Relaxed surfaces of Li9Hf27N32 (R-3m)

Miller indices refer to the conventional cell with roughly a = 6.4 Å, c = 63.7 Å. A slab's termination, or an adsorbate's site, needn't be the most stable one. Unless it was free, the lattice is the bulk crystal's, which may come from another functional.

A (0001) slab (27 Hf, 9 Li and 32 N atoms), relaxed in r2SCAN:
68
Lattice="6.3822 0 0 -3.1911 5.5271 0 0 0 34.9897" pbc="T T F"
Li 0 0 7.407
Li 3.191 0.001 7.407
Li 1.597 2.763 7.407
Li 4.786 2.763 7.407
N 0 1.841 8.393
N 3.191 1.842 8.396
N -1.596 4.606 8.393
N 1.596 4.606 8.393
Hf 1.596 0.922 9.566
Hf 4.786 0.922 9.566
Hf 0 3.685 9.56
Hf 3.191 3.684 9.566
N 0 0 10.849
N -1.591 2.766 10.851
N 1.591 2.766 10.851
N 0 5.522 10.851
Hf 0 1.835 12.247
Hf -1.602 4.61 12.247
Hf 1.602 4.61 12.247
Hf 3.191 1.842 12.255
N 0 0 13.653
N 3.191 0.022 13.657
N 1.615 2.753 13.657
N 4.768 2.753 13.657
Hf 0 3.685 14.785
Hf 1.582 0.913 14.923
Hf 4.8 0.913 14.923
Hf 3.191 3.7 14.923
N 3.191 1.842 16.175
N 0 1.88 16.166
N -1.563 4.587 16.166
N 1.563 4.587 16.166
Li 0 0 17.495
Hf 3.191 0 17.495
Hf -1.596 2.764 17.495
Hf 1.596 2.764 17.495
N 1.628 0.94 18.823
N 4.754 0.94 18.823
N 3.191 3.647 18.823
N 0 3.685 18.814
Hf 0 1.827 20.066
Hf -1.609 4.614 20.066
Hf 1.609 4.614 20.066
Hf 3.191 1.842 20.205
N 0 0 21.337
N -1.577 2.775 21.333
N 1.577 2.775 21.333
N 0 5.505 21.333
Hf 1.589 0.918 22.743
Hf 4.793 0.918 22.743
Hf 0 3.685 22.735
Hf 3.191 3.692 22.743
N 0 0 24.14
N 3.191 0.006 24.138
N 1.6 2.761 24.138
N 4.782 2.761 24.138
Hf 0 1.843 25.424
Hf 3.191 1.842 25.429
Hf -1.595 4.605 25.424
Hf 1.595 4.605 25.424
N 1.595 0.921 26.597
N 4.788 0.921 26.597
N 0 3.685 26.594
N 3.191 3.686 26.597
Li 0 0 27.583
Li -1.594 2.764 27.582
Li 1.594 2.764 27.582
Li 0 5.526 27.582
